Relaxed structures: amorphous SiO2/HfO2 with an oxide layer of 50% Al and 50% Sr

Each slab has the added oxide between SiO2 below and HfO2 above. Learned potentials melted, quenched and relaxed it. DFT then relaxed only its middle, for up to 12 steps.

A slab (Al4Hf24O106Si24Sr4), relaxed in r2SCAN:
162
Lattice="10.5 0 0 0 10.5 0 0 0 29" pbc="T T F"
O 8.038 7.598 5.385
O 9.515 9.741 5.407
O 1.297 8.131 5.47
O 1.598 0.231 5.635
O 1.614 5.299 5.587
O 8.597 4.931 5.77
O 2.584 2.646 5.884
O 6.602 9.758 5.864
Si 8.099 9.102 6.014
Si 0.568 9.525 5.968
O 4.185 0.449 6.345
Si 8.619 6.443 6.348
Si 1.216 6.733 6.311
O 0.085 3.268 6.382
Si 1.607 3.85 6.392
Si 2.69 1.112 6.467
Si 9.147 3.828 6.846
O 10.165 6.702 6.75
O 7.977 2.748 7.012
Si 5.559 10.349 7.003
O 2.138 6.81 7.646
O 8.351 9.051 7.626
O 0.426 9.484 7.594
O 7.773 6.522 7.721
O 6.371 1.012 7.75
O 2.039 4.202 7.911
O 2.243 1.185 8.037
O 9.152 0.88 8.212
Si 7.746 1.691 8.207
O 5.19 9.317 8.235
O 9.245 4.48 8.354
Si 9.56 9.828 8.382
Si 2.451 5.575 8.659
Si 8.066 5.465 8.902
O 4.051 5.562 8.904
O 6.657 4.666 8.981
Si 2.787 1.058 9.607
O 4.357 0.59 9.747
O 7.58 2.129 9.784
Si 5.299 5.14 9.848
Si 5.145 9.659 9.792
O 1.516 5.763 9.929
O 9.474 9.266 9.865
O 2.737 2.515 10.35
O 8.623 6.135 10.257
O 6.695 9.404 10.27
O 1.915 0.069 10.552
O 4.278 8.666 10.707
O 5.532 6.419 10.835
O 4.701 4.035 10.862
Si 8.194 9.35 10.856
Si 7.638 1.801 11.402
Si 3.369 3.402 11.54
Si 1.678 5.898 11.508
O 8.311 0.278 11.571
Si 4.461 7.369 11.637
Si 9.064 6.607 11.74
O 6.07 1.509 11.848
O 2.937 6.826 11.86
O 8.622 8.189 11.906
O 0.189 6.293 12.047
O 2.154 4.415 12.068
Si 2.015 0.19 12.229
O 8.55 2.643 12.377
O 3.672 0.269 12.525
O 1.177 1.495 12.663
Si 4.839 1.335 12.874
O 3.972 2.747 12.911
O 8.249 5.867 12.869
O 5.026 7.642 13.109
O 1.435 9.453 13.076
Sr 9.685 0.225 13.501
Sr 0.184 3.451 13.593
O 5.41 1.047 14.357
Al 8.012 6.27 14.516
Si 5.108 7.461 14.736
O 7.771 9.737 14.936
O 6.453 6.682 15.102
O 8.837 4.804 15.187
O 3.82 6.643 15.311
O 9.21 7.365 15.277
Sr 2.091 8.763 15.285
Al 6.175 10.265 15.339
O 4.975 8.96 15.351
O 1.548 2.383 15.533
O 9.211 1.896 15.553
O 10.473 9.953 15.744
O 1.323 5.609 15.76
Sr 3.969 2.356 15.957
Al 8.964 9.011 15.99
Hf 8.129 3.323 16.328
O 6.191 4.021 16.267
Al 2.869 5.821 16.524
Hf 0.44 1.236 16.574
Hf 10.064 5.915 16.56
O 6.156 0.622 16.893
O 2.262 0.308 17.281
O 3.319 4.307 17.316
O 0.371 7.602 17.33
O 9.831 3.97 17.463
O 8.087 6.156 17.452
O 8.454 9.192 17.682
Hf 6.28 5.23 17.904
O 2.945 7.066 17.903
O 7.472 3.578 18.309
O 6.012 7.278 18.39
O 10.177 1.238 18.477
Hf 5.962 0.445 18.792
O 4.44 1.765 18.853
Hf 2.865 0.338 19.123
Hf 1.003 7.353 19.134
Hf 8.209 7.483 19.057
O 4.532 9.513 19.091
O 9.928 6.021 19.237
Hf 3.235 3.875 19.261
Hf 9.019 4.239 19.324
O 4.761 5.256 19.34
Hf 4.298 7.442 19.305
Hf 9.031 10.427 19.323
O 7.48 1.422 19.652
O 9.956 8.662 19.679
O 2.092 2.145 19.766
O 2.009 5.435 19.77
O 7.471 5.548 19.817
O 2.131 8.949 19.778
O 7.242 9.183 19.826
O 3.381 0.247 21.401
O 8.631 0.247 21.405
O 3.379 3.747 21.403
O 8.631 3.747 21.407
O 3.381 7.247 21.4
O 8.633 7.246 21.405
O 0.852 0.247 21.593
O 6.103 0.247 21.598
O 0.851 3.748 21.598
O 6.101 3.745 21.597
O 0.852 7.248 21.597
O 6.105 7.246 21.596
Hf 1.967 1.998 21.884
Hf 7.219 1.997 21.89
Hf 1.966 5.499 21.884
Hf 7.218 5.495 21.888
Hf 1.968 8.997 21.882
Hf 7.219 8.997 21.887
Hf 4.631 0.245 22.987
Hf 9.884 0.246 22.988
Hf 4.63 3.745 22.988
Hf 9.881 3.746 22.991
Hf 4.631 7.246 22.984
Hf 9.882 7.247 22.99
O 0.529 1.995 23.411
O 3.336 1.999 23.359
O 5.778 1.996 23.414
O 8.588 1.999 23.364
O 0.528 5.497 23.412
O 3.335 5.502 23.358
O 5.776 5.495 23.41
O 8.586 5.498 23.363
O 0.53 8.997 23.41
O 3.337 9 23.357
O 5.778 8.995 23.41
O 8.587 8.999 23.362

A slab (Al4Hf24O106Si24Sr4), relaxed in r2SCAN:
162
Lattice="10.5 0 0 0 10.5 0 0 0 29" pbc="T T F"
O 6.117 7.909 5.34
O 3.55 8.438 5.278
O 8.722 7.001 5.511
O 0.806 8.001 5.473
O 2.307 5.9 5.72
O 5.354 0.035 5.937
Si 2.321 7.546 5.9
O 6.654 5.325 5.981
Si 4.986 8.916 5.965
Si 7.18 6.887 6.071
O 6.625 2.439 6.342
Si 10.06 7.42 6.377
O 7.717 10.283 6.806
Si 6.469 0.862 6.862
O 0.992 3.598 6.913
Si 6.401 3.985 6.923
Si 1.484 5.181 6.968
O 0.138 6.085 7.138
O 9.618 8.591 7.429
O 4.889 4.062 7.493
O 2.421 7.739 7.515
O 7.299 7.582 7.556
O 4.834 8.659 7.571
Si 8.091 9.01 7.793
O 7.447 4.266 8.122
Si 1.266 2.675 8.248
O 2.571 5.163 8.194
O 0.709 1.144 8.361
O 2.889 2.609 8.439
Si 3.432 8.661 8.365
O 2.777 10.134 8.358
O 6.251 1.048 8.487
Si 3.678 4.028 8.559
Si 1.54 0.067 9.334
O 7.777 9.513 9.286
Si 7.094 5.151 9.489
O 0.673 3.372 9.622
O 5.835 6.224 9.563
O 0.618 9.25 9.641
Si 6.96 0.368 9.779
O 8.43 6.018 9.768
O 3.815 8.064 9.801
O 0.701 5.974 10.042
O 4.174 4.095 10.061
O 8.116 1.3 10.476
Si 4.933 7.182 10.56
O 6.807 4.075 10.655
Si 0.846 4.494 10.748
Si 9.71 6.214 10.681
O 5.825 0.067 10.824
O 2.06 0.529 10.851
Si 0.13 8.958 11.171
O 9.678 7.657 11.364
Si 3.721 4.646 11.488
O 3.964 6.236 11.527
O 9.908 4.785 11.59
O 9.886 10.282 11.636
O 2.148 4.299 11.702
O 5.782 7.97 11.655
Si 8.778 0.9 11.902
O 1.44 8.822 12.111
Si 6.464 3.904 12.225
Si 2.21 10.256 12.345
O 4.831 4.095 12.546
O 9.442 2.113 12.747
Hf 5.695 9.789 12.681
O 6.869 2.506 12.796
O 3.709 9.952 12.81
O 7.731 0.092 12.896
O 7.349 5.031 13.03
O 1.466 0.467 13.609
Hf 9.054 3.876 13.614
Sr 5.454 6.554 13.771
O 0.219 4.612 14.182
O 6.117 8.722 14.236
Hf 7.355 1.326 14.486
O 5.491 0.902 14.575
O 2.131 2.589 14.901
Si 1.402 1.163 15.084
O 8.018 3.121 15.144
Al 1.643 4.285 15.147
O 3.328 4.974 15.199
O 10.332 1.366 15.541
Sr 4.432 2.741 15.742
Sr 4.424 9.482 15.879
O 4.931 7.171 16.067
O 7.949 0.428 16.198
O 2.154 0.299 16.259
Al 4.224 5.698 16.529
O 1.086 4.453 16.748
Si 9.316 1.053 16.781
O 5.683 4.711 16.969
Sr 6.986 7.396 17.321
O 9.965 10.389 17.718
O 8.857 2.315 17.767
O 3.454 2.699 17.924
O 8.352 5.442 17.922
O 3.272 5.87 18.031
O 3.19 8.889 18.042
O 6.005 9.535 17.99
O 6.13 1.974 18.056
Hf 7.174 3.8 18.109
O 0.993 2.026 18.328
Hf 1.686 0.077 18.357
Hf 1.792 3.958 18.433
Al 6.723 0.455 18.735
Al 2.102 7.377 18.657
O 0.872 8.678 18.819
O 0.863 6.109 18.856
O 5.619 7.301 19.423
Hf 4.504 2.261 19.532
Hf 9.571 5.591 19.515
Hf 4.579 9.118 19.524
Hf 9.883 2.135 19.599
O 5.703 4.045 19.571
Hf 9.665 9.337 19.602
Hf 4.519 5.681 19.683
O 3.058 0.447 19.823
O 8.204 0.382 19.776
O 0.29 3.899 19.841
O 8.731 7.502 19.872
O 5.516 0.451 20.018
O 8.287 3.792 19.953
O 0.35 0.38 20.119
O 3.157 3.984 20.103
O 3.111 7.393 20.118
O 4.214 2.184 21.685
O 9.463 2.182 21.683
O 4.215 5.673 21.683
O 9.463 5.678 21.683
O 4.217 9.174 21.679
O 9.47 9.176 21.683
O 1.684 2.177 21.874
O 6.935 2.179 21.877
O 1.685 5.676 21.874
O 6.936 5.676 21.88
O 1.69 9.177 21.881
O 6.94 9.175 21.872
Hf 2.801 0.428 22.164
Hf 8.053 0.428 22.16
Hf 2.804 3.928 22.166
Hf 8.053 3.928 22.166
Hf 2.804 7.425 22.161
Hf 8.056 7.426 22.165
Hf 0.215 2.177 23.268
Hf 5.466 2.177 23.27
Hf 0.218 5.676 23.269
Hf 5.467 5.675 23.271
Hf 0.217 9.176 23.27
Hf 5.469 9.174 23.263
O 4.17 0.429 23.635
O 9.418 0.43 23.636
O 4.171 3.934 23.644
O 9.422 3.934 23.641
O 4.173 7.427 23.634
O 9.424 7.429 23.64
O 1.36 0.428 23.693
O 6.611 0.424 23.684
O 1.365 3.924 23.691
O 6.615 3.923 23.695
O 1.366 7.424 23.691
O 6.616 7.428 23.692

A slab (Al4Hf24O106Si24Sr4), relaxed in r2SCAN:
162
Lattice="10.5 0 0 0 10.5 0 0 0 29" pbc="T T F"
O 10.174 3.996 5.36
O 0.719 6.55 5.428
O 10.313 9.225 5.52
O 7.575 3.194 5.662
O 2.319 4.42 5.738
O 6.128 1.006 5.838
O 9.475 1.37 5.751
O 4.923 3.544 6.012
Si 0.816 5 5.992
Si 9.132 2.937 6.068
Si 0.765 8.012 6.131
O 2.261 8.677 6.191
Si 6.217 2.586 6.339
O 4.152 6.164 6.28
Si 10.264 0.127 6.404
O 5.412 8.695 6.414
Si 3.755 4.588 6.511
O 3.888 0.28 6.591
O 1.303 0.606 6.62
Si 5.433 10.312 6.732
Si 2.505 10.096 6.993
Si 4.936 7.294 7.157
O 0.504 5.069 7.59
O 6.242 6.45 7.604
O 9.269 3.171 7.672
O 0.287 7.834 7.676
O 9.679 10.195 7.867
O 6.409 2.52 7.964
O 8.171 8.088 8.025
O 3.454 4.271 8.075
O 6.099 10.469 8.215
Si 9.619 8.668 8.425
Si 9.75 4.507 8.457
O 4.032 7.667 8.461
O 8.523 5.543 8.584
Si 7.463 6.754 8.597
O 2.544 9.824 8.585
Si 6.594 1.3 9.025
O 1.773 2.756 9.293
Si 3.058 8.549 9.424
Si 2.958 3.87 9.503
O 7.984 1.414 9.805
O 10.205 4.037 9.974
O 6.805 7.144 10.022
O 9.718 8.669 10.037
O 1.903 7.652 10.065
O 5.508 1.127 10.223
O 2.461 5.173 10.278
Si 0.734 2.849 10.542
O 4.059 3.173 10.463
O 3.78 9.329 10.66
O 10.297 1.626 10.924
Si 1.822 6.395 11.129
Si 4.869 10.453 11.096
Si 8.71 1.386 11.292
Si 6.662 7.903 11.459
O 6.079 9.43 11.522
Si 9.428 8.896 11.654
O 1.855 2.775 11.824
O 0.467 5.989 11.828
O 8.721 10.365 11.842
Si 3.505 2.572 11.87
O 3.926 0.951 12.074
O 8.17 7.854 12.051
O 5.697 6.827 12.24
O 2.916 6.884 12.285
O 8.143 2.414 12.386
O 0.17 8.705 12.603
Sr 7.794 4.912 12.938
O 4.202 3.393 13.04
Si 4.309 6.988 13.126
Sr 2.227 9.843 13.246
O 4.312 8.474 13.729
O 4.214 5.782 14.184
Sr 0.783 6.568 14.218
Si 4.562 4.183 14.418
O 6.171 4.043 14.618
Sr 7.814 1.51 14.717
O 6.916 9.515 14.685
O 7.266 6.488 14.84
O 1.526 8.658 15.032
Al 5.219 9.256 15.043
O 4.269 0.109 15.516
Al 7.566 8.1 15.534
O 3.676 3.648 15.605
O 8.529 3.95 15.642
O 9.415 7.753 15.569
O 9.634 0.163 15.662
Al 0.005 9.16 15.669
Al 7.066 5.087 15.876
O 5.472 8.089 16.343
O 5.602 5.242 17.099
O 0.114 5.535 17.267
O 7.94 8.74 17.298
Hf 4.022 0.446 17.448
O 8.011 1.875 17.36
O 2.765 2.019 17.45
O 0.039 2.13 17.408
O 5.324 2.076 17.362
O 2.966 5.593 17.427
O 8.046 5.667 17.432
Hf 9.387 3.811 17.54
O 3.11 8.966 17.52
O 0.136 9.051 17.467
Hf 4.109 3.726 17.596
Hf 4.171 7.208 17.617
Hf 9.486 0.428 17.706
Hf 9.496 7.215 17.751
O 5.649 0.001 18.686
Hf 6.698 1.955 18.858
Hf 1.544 5.521 18.915
Hf 1.466 2.099 18.968
Hf 6.732 5.416 18.965
O 5.656 7.246 18.988
Hf 6.861 8.938 18.975
Hf 1.654 9.052 18.968
O 0.379 3.858 19.145
O 0.43 0.313 19.162
O 8.153 3.75 19.247
O 5.609 3.751 19.182
O 0.458 7.267 19.159
O 8.147 0.172 19.357
O 2.942 0.266 19.385
O 2.917 3.785 19.352
O 2.966 7.262 19.412
O 8.231 7.254 19.425
O 1.802 2.009 21.045
O 7.053 2.011 21.049
O 1.793 5.494 21.048
O 7.043 5.495 21.049
O 1.8 8.998 21.047
O 7.052 8.998 21.048
O 4.327 2.004 21.242
O 9.576 2 21.239
O 4.319 5.503 21.249
O 9.57 5.497 21.244
O 4.323 8.999 21.243
O 9.577 8.995 21.236
Hf 8.463 0.247 21.53
Hf 3.212 0.253 21.531
Hf 8.453 3.747 21.535
Hf 3.206 3.751 21.535
Hf 3.206 7.25 21.535
Hf 8.458 7.246 21.532
Hf 0.544 2 22.627
Hf 5.795 2.003 22.632
Hf 0.539 5.495 22.631
Hf 5.79 5.5 22.635
Hf 0.543 8.995 22.627
Hf 5.793 9 22.629
O 1.834 0.252 22.996
O 7.086 0.252 22.996
O 1.83 3.749 23.005
O 7.08 3.751 23.01
O 1.831 7.248 23.002
O 7.083 7.248 23
O 9.895 0.245 23.055
O 4.646 0.251 23.057
O 9.889 3.747 23.061
O 4.639 3.751 23.064
O 9.892 7.248 23.06
O 4.641 7.255 23.065

A slab (Al4Hf24O106Si24Sr4), relaxed in r2SCAN:
162
Lattice="10.5 0 0 0 10.5 0 0 0 29" pbc="T T F"
O 3.506 0.895 5.291
O 6.03 0.002 5.418
O 0.724 1.404 5.441
O 8.492 1.073 5.519
O 3.828 8.836 5.73
Si 4.524 10.298 5.954
Si 2.151 1.126 6.174
Si 9.848 1.529 6.298
O 7.426 4.479 6.347
O 1.508 7.546 6.291
Si 7.138 0.727 6.364
O 4.62 3.964 6.403
O 1.972 4.996 6.5
O 9.909 5.659 6.581
O 9.697 3.078 6.705
Si 2.565 8.672 6.774
O 6.497 2.115 6.934
O 1.912 10.171 6.895
Si 6.124 3.7 7.006
Si 0.924 6.165 6.965
O 2.488 2.455 7.069
Si 3.104 3.962 7.07
Si 8.919 4.444 7.053
O 7.571 10.186 7.547
O 4.598 0.019 7.592
O 9.974 0.565 7.611
O 3.237 8.404 8.248
Si 8.942 10.105 8.429
O 6.092 4.233 8.549
O 3.309 4.565 8.535
O 0.801 6.593 8.534
O 8.658 4.427 8.671
O 9.435 8.549 8.664
Si 4.135 9.627 8.877
O 7.154 6.664 9.051
Si 7.304 5.035 9.324
O 5.44 8.786 9.382
Si 10.433 7.586 9.505
O 4.881 6.098 9.817
O 8.688 0.24 9.9
Si 5.91 7.315 9.872
Si 3.65 5.102 10.011
O 3.409 10.44 10.027
O 1.103 8.321 10.371
O 2.652 6.19 10.743
O 9.603 6.951 10.773
O 3.831 3.755 10.911
O 7.396 4.891 10.907
Si 8.212 0.529 11.441
Si 2.042 7.52 11.426
O 7.149 1.728 11.549
O 6.115 7.536 11.457
Si 3.479 10.292 11.644
O 7.524 9.625 12.002
O 2.946 1.276 12.118
O 9.592 3.797 12.087
O 2.81 8.816 12.07
O 5 10.05 12.102
Si 3.496 2.872 12.257
Si 8.293 4.638 12.25
Si 6.134 8.903 12.308
Si 9.869 7.101 12.386
O 9.441 0.588 12.493
O 1.066 6.608 12.544
O 2.216 3.734 12.869
Al 6.573 2.452 13.046
O 8.799 6.074 13.045
O 4.807 2.752 13.168
O 9.899 8.44 13.209
O 7.135 4.155 13.284
Si 2.004 5.258 13.546
Sr 0.06 2.481 13.74
O 3.392 5.965 13.716
O 5.985 8.284 13.798
Al 9.282 9.975 13.917
O 7.451 1.642 14.303
Sr 5.538 5.625 14.553
O 1.019 5.011 14.76
O 10.349 0.325 14.999
O 8.005 9.375 14.997
Si 6.435 9.143 15.134
O 5.449 10.441 15.22
O 2.254 1.798 15.491
Al 7.58 2.558 15.729
Sr 9.451 5.858 15.684
O 9.112 3.44 15.867
O 6.162 3.601 15.934
Hf 3.895 0.789 16.066
O 2.369 9.92 16.238
Al 0.945 0.674 16.253
O 5.986 8.128 16.326
Sr 2.292 3.785 16.962
O 0.481 2.034 17.486
O 7.615 1.988 17.502
O 4.279 2.159 17.49
O 8.413 7.118 17.601
O 0.237 4.888 17.683
O 4.419 4.936 17.665
O 0.442 10.095 17.797
Hf 9.384 3.356 17.922
Hf 5.885 3.534 17.931
O 7.685 4.59 17.945
O 4.236 10.177 17.854
Hf 2.337 8.974 18.016
O 7.624 9.714 18.088
O 0.872 7.58 18.154
Hf 5.774 8.761 18.218
O 3.807 7.678 18.382
Hf 9.44 8.656 18.375
Hf 7.609 0.851 19.33
Hf 4.29 5.972 19.347
Hf 7.786 6.057 19.321
Hf 0.623 1.004 19.373
Hf 4.139 1.076 19.409
Hf 0.515 5.97 19.37
O 6.093 7.213 19.377
O 2.372 2.011 19.466
O 9.333 2.035 19.513
O 5.914 2.083 19.487
O 2.39 5.218 19.722
O 5.902 4.744 19.825
O 9.422 4.71 19.842
O 2.323 9.955 19.766
O 9.418 7.312 19.87
O 5.822 10.07 19.871
O 9.415 10.052 19.89
O 0.645 0.707 21.499
O 4.14 0.705 21.503
O 7.644 0.706 21.505
O 0.647 5.956 21.496
O 4.132 5.956 21.496
O 7.636 5.955 21.492
O 0.646 3.429 21.698
O 4.143 3.429 21.696
O 7.648 3.43 21.693
O 0.64 8.681 21.691
O 4.139 8.68 21.697
O 7.641 8.68 21.688
Hf 2.394 4.547 21.984
Hf 5.893 4.545 21.977
Hf 9.397 4.544 21.98
Hf 2.39 9.797 21.984
Hf 5.891 9.797 21.987
Hf 9.392 9.797 21.983
Hf 0.646 1.958 23.087
Hf 4.145 1.96 23.087
Hf 7.646 1.962 23.087
Hf 0.64 7.211 23.081
Hf 4.137 7.207 23.081
Hf 7.639 7.21 23.076
O 5.887 5.916 23.446
O 9.39 5.919 23.447
O 2.392 0.666 23.459
O 5.894 0.667 23.46
O 9.399 0.667 23.457
O 2.396 3.109 23.514
O 5.897 3.109 23.507
O 9.395 3.11 23.514
O 2.39 5.917 23.458
O 2.386 8.36 23.511
O 5.892 8.357 23.509
O 9.387 8.359 23.508

A slab (Al4Hf24O106Si24Sr4), relaxed in r2SCAN:
162
Lattice="10.5 0 0 0 10.5 0 0 0 29" pbc="T T F"
O 4.682 3.587 5.38
O 3.889 1.062 5.465
O 7.399 4.626 5.492
O 5.248 6.187 5.458
O 4.439 8.883 5.555
O 2.062 2.992 5.817
O 0.279 1.008 5.897
Si 5.783 4.693 5.876
Si 3.622 2.554 6.104
O 9.86 3.636 6.069
O 9.553 6.292 6.226
O 8.658 9.953 6.153
Si 5.192 7.603 6.253
Si 4.602 10.347 6.262
O 6.201 0.14 6.429
Si 0.587 2.57 6.389
Si 8.778 4.847 6.393
O 6.732 8.081 6.53
O 0.325 8.695 6.664
Si 10.162 10.208 6.694
Si 7.301 9.563 6.932
Si 10.303 7.266 7.318
O 5.727 4.439 7.468
O 4.367 7.405 7.623
O 3.867 2.398 7.723
O 4.069 10.345 7.807
O 8.222 4.952 7.939
O 1.017 6.368 7.934
O 0.714 2.523 8.005
O 10.142 0.188 8.248
O 7.586 9.566 8.535
Si 6.739 4.906 8.626
O 9.318 7.638 8.562
Si 4.22 1.172 8.749
Si 10.347 1.604 9.016
Si 4.479 6.776 9.096
O 5.745 1.388 9.223
O 6.022 6.22 9.249
O 3.261 5.698 9.258
Si 1.639 6.044 9.418
Si 8.603 8.775 9.517
O 9.49 2.689 9.845
O 6.679 3.797 9.818
O 3.214 1.175 9.978
O 0.685 4.785 10
O 0.754 0.937 10.219
O 4.36 7.923 10.271
Si 6.2 2.383 10.426
O 1.428 7.247 10.379
O 9.674 9.47 10.551
O 7.698 8.11 10.702
Si 10.248 3.761 10.855
O 7.364 1.629 11.219
Si 0.336 10.338 11.322
O 4.879 2.453 11.427
Si 3.777 1.227 11.496
Sr 10.015 6.804 11.576
O 9.075 4.53 11.651
Si 4.405 8.633 11.718
O 4.407 10.239 11.691
O 0.735 3.202 12.029
O 1.365 9.279 11.96
Si 7.379 8.556 12.263
O 5.803 8.217 12.467
O 0.033 0.753 12.635
O 2.633 1.465 12.586
O 7.804 10.058 12.657
Si 7.496 1.171 12.79
O 3.391 8.027 12.849
Si 1.097 1.946 13.017
O 8.122 7.439 13.143
Al 8.407 4.072 13.268
Si 1.819 8.37 13.253
O 6.674 4.345 13.414
O 0.973 7.031 13.426
O 6.074 1.316 13.55
O 8.469 2.291 13.454
Al 5.919 2.943 14.122
Sr 5.095 6.217 14.093
O 9.288 5.169 14.344
O 1.203 2.366 14.542
O 4.349 3.614 14.698
O 1.714 9.233 14.652
Sr 1.233 4.932 14.852
Hf 8.69 7.005 15.028
O 9.223 8.913 15.184
O 3.237 6.183 15.675
Al 0.349 8.881 15.748
O 6.45 2.735 15.874
O 6.867 6.772 15.851
Sr 2.735 1.018 15.995
O 0.058 7.077 16.147
Al 4.941 3.567 16.314
O 0.787 9.996 17.138
O 5.384 10.409 17.302
O 8.602 2.724 17.441
O 5.025 4.932 17.433
Hf 6.703 1.483 17.48
O 4.477 2.4 17.49
O 8.35 0.176 17.565
O 1.334 2.23 17.568
O 1.421 4.985 17.554
Hf 3.203 6.214 17.583
O 8.537 5.635 17.707
Hf 6.544 6.42 17.821
Hf 10.07 1.424 17.878
Hf 10.459 6.413 18.051
O 4.69 7.516 18.082
O 1.821 7.526 18.29
O 6.997 8.119 18.724
Hf 5.088 9.351 18.898
O 9.949 8.1 19.005
Hf 1.318 9.285 19.027
O 6.633 2.738 19.066
Hf 1.484 3.586 19.14
Hf 8.422 3.971 19.059
Hf 8.401 9.427 19.134
Hf 4.703 3.574 19.227
O 3.176 9.997 19.337
O 10.108 2.695 19.443
O 10.218 0.092 19.538
O 3.248 5.129 19.462
O 6.695 5.261 19.543
O 6.665 0.038 19.614
O 10.222 5.168 19.625
O 3.1 2.575 19.699
O 1.424 4.064 21.227
O 4.923 4.064 21.226
O 8.418 4.066 21.229
O 1.433 9.314 21.223
O 4.935 9.314 21.228
O 8.429 9.316 21.224
O 1.426 1.343 21.417
O 4.927 1.342 21.424
O 8.426 1.346 21.421
O 1.427 6.593 21.421
O 4.929 6.593 21.423
O 8.428 6.594 21.422
Hf 3.176 0.229 21.707
Hf 6.677 0.229 21.71
Hf 10.176 0.231 21.703
Hf 3.177 5.48 21.708
Hf 6.676 5.479 21.711
Hf 10.176 5.48 21.71
Hf 1.424 2.815 22.81
Hf 4.923 2.817 22.812
Hf 8.424 2.816 22.814
Hf 1.43 8.067 22.809
Hf 4.932 8.067 22.813
Hf 8.43 8.067 22.811
O 3.171 1.672 23.233
O 6.675 1.669 23.238
O 10.176 1.668 23.234
O 3.172 4.114 23.184
O 6.667 4.111 23.187
O 10.169 4.111 23.183
O 3.179 6.923 23.233
O 6.681 6.919 23.238
O 10.181 6.921 23.237
O 3.181 9.365 23.184
O 6.683 9.363 23.186
O 10.18 9.363 23.176

A slab (Al4Hf24O106Si24Sr4), relaxed in r2SCAN:
162
Lattice="10.5 0 0 0 10.5 0 0 0 29" pbc="T T F"
O 6.337 0.711 5.543
O 6.951 3.549 5.473
O 4.456 2.57 5.843
O 8.089 6.135 5.798
O 9.718 8.455 5.855
Si 6.037 2.273 5.984
O 7.079 8.586 6.025
O 1.895 8.942 6.007
O 0.237 0.528 6.15
Si 7.242 4.876 6.445
Si 8.378 7.651 6.39
Si 0.393 9.435 6.449
O 2.039 2.406 6.48
O 3.613 6.975 6.534
O 4.548 9.423 6.514
Si 6.135 9.835 6.464
O 5.799 5.492 6.839
Si 3.227 8.515 6.862
O 9.952 2.892 6.971
Si 0.662 1.818 7.056
Si 3.451 2.865 7.099
O 3.433 4.455 7.381
Si 4.321 5.8 7.405
O 6.229 2.314 7.582
O 8.01 4.345 7.79
O 8.595 7.397 7.978
O 6.647 10.227 7.961
O 0.296 9.447 8.062
Si 8.977 3.139 8.253
O 2.76 8.645 8.436
O 3.767 2.085 8.516
Si 6.831 1.205 8.582
O 0.946 1.65 8.666
O 8.358 1.677 8.684
O 4.397 6.359 8.901
Si 1.286 8.733 9.123
O 0.512 7.299 9.3
Si 9.319 7.663 9.461
O 9.818 3.577 9.57
O 6.055 1.539 9.936
Si 0.632 2.644 9.906
Si 4.427 1.617 9.956
O 1.801 3.757 9.977
O 4.102 0.083 10.392
O 9.429 9.034 10.398
Si 4.395 6.51 10.482
O 8.292 6.88 10.508
O 1.42 9.402 10.575
O 3.859 7.968 10.856
O 4.047 2.819 10.974
O 6.262 8.868 11.022
O 3.422 5.431 11.113
O 5.882 6.238 11.055
Si 2.887 3.934 11.165
O 0.484 1.888 11.284
Si 4.649 9.314 11.281
Si 6.963 7.399 11.391
Si 0.16 9.052 11.572
Sr 10.399 5.367 12.246
O 0.212 7.71 12.424
O 2.079 3.915 12.538
Si 10.329 1.374 12.723
O 8.776 1.603 12.725
O 0.02 10.235 12.657
O 4.288 9.528 12.835
O 5.9 0.993 13.023
O 7.169 7.468 12.992
O 3.251 1.437 13.225
Sr 7.123 3.011 13.471
O 8.399 5.079 13.507
Si 4.494 0.496 13.585
Sr 7.713 10.011 13.576
Al 2.256 2.686 13.765
O 0.654 2.062 13.92
Al 7.159 6.142 14.186
O 5.622 5.199 14.542
O 0.361 5.281 14.718
O 3.048 3.854 15.01
Sr 0.467 8.189 15.064
O 4.478 0.306 15.2
O 5.379 2.705 15.23
Al 9.198 4.967 15.306
O 9.325 9.835 15.308
Si 4.733 4.179 15.439
O 8.396 3.44 15.595
Al 1.847 5.145 15.583
O 8.165 6.487 15.583
O 2.608 6.678 15.691
O 6.855 0.229 15.865
Si 5.582 1.254 16.113
O 4.446 4.538 16.996
Hf 8.504 10.027 17.017
O 9.625 5.065 17.21
O 4.314 1.381 17.341
O 6.553 2.066 17.335
O 1.794 4.743 17.327
O 9.675 8.161 17.261
O 9.27 1.431 17.434
O 1.738 8.679 17.413
O 7.112 8.438 17.5
O 4.265 8.652 17.464
O 1.763 1.479 17.566
Hf 8.271 3.226 17.568
O 7.059 4.997 17.599
Hf 3.035 7.049 17.607
Hf 8.251 6.716 17.744
Hf 2.984 3.121 17.9
Hf 3.024 10.263 17.932
Hf 0.191 1.39 18.942
Hf 0.353 4.972 18.933
O 4.535 6.586 18.875
Hf 5.686 4.925 19.002
Hf 0.311 8.421 18.957
Hf 5.738 8.55 18.958
O 9.708 10.094 18.958
Hf 5.701 1.478 19.089
O 9.76 3.264 19.083
O 4.433 3.233 19.245
O 9.695 6.645 19.273
O 1.771 6.731 19.25
O 4.408 10.298 19.346
O 6.924 10.31 19.382
O 7.019 3.188 19.497
O 1.763 3.311 19.459
O 6.97 6.77 19.466
O 1.699 10.222 19.471
O 0.585 1.492 21.102
O 5.833 1.493 21.109
O 0.585 4.993 21.104
O 5.834 4.992 21.11
O 0.585 8.492 21.104
O 5.835 8.492 21.109
O 3.112 1.488 21.304
O 8.36 1.488 21.305
O 3.112 4.988 21.303
O 8.361 4.989 21.304
O 3.113 8.488 21.301
O 8.363 8.487 21.305
Hf 2 3.238 21.587
Hf 7.248 3.238 21.593
Hf 1.999 6.738 21.587
Hf 7.249 6.738 21.593
Hf 2 10.238 21.588
Hf 7.249 10.237 21.593
Hf 4.585 1.486 22.694
Hf 9.837 1.487 22.688
Hf 4.584 4.987 22.693
Hf 9.836 4.987 22.689
Hf 4.584 8.486 22.692
Hf 9.837 8.486 22.691
O 0.632 3.239 23.059
O 3.439 3.239 23.115
O 5.881 3.24 23.067
O 8.692 3.238 23.115
O 0.633 6.74 23.061
O 3.439 6.737 23.114
O 5.88 6.741 23.067
O 8.691 6.737 23.118
O 0.632 10.241 23.061
O 3.44 10.237 23.116
O 5.88 10.239 23.066
O 8.692 10.237 23.116
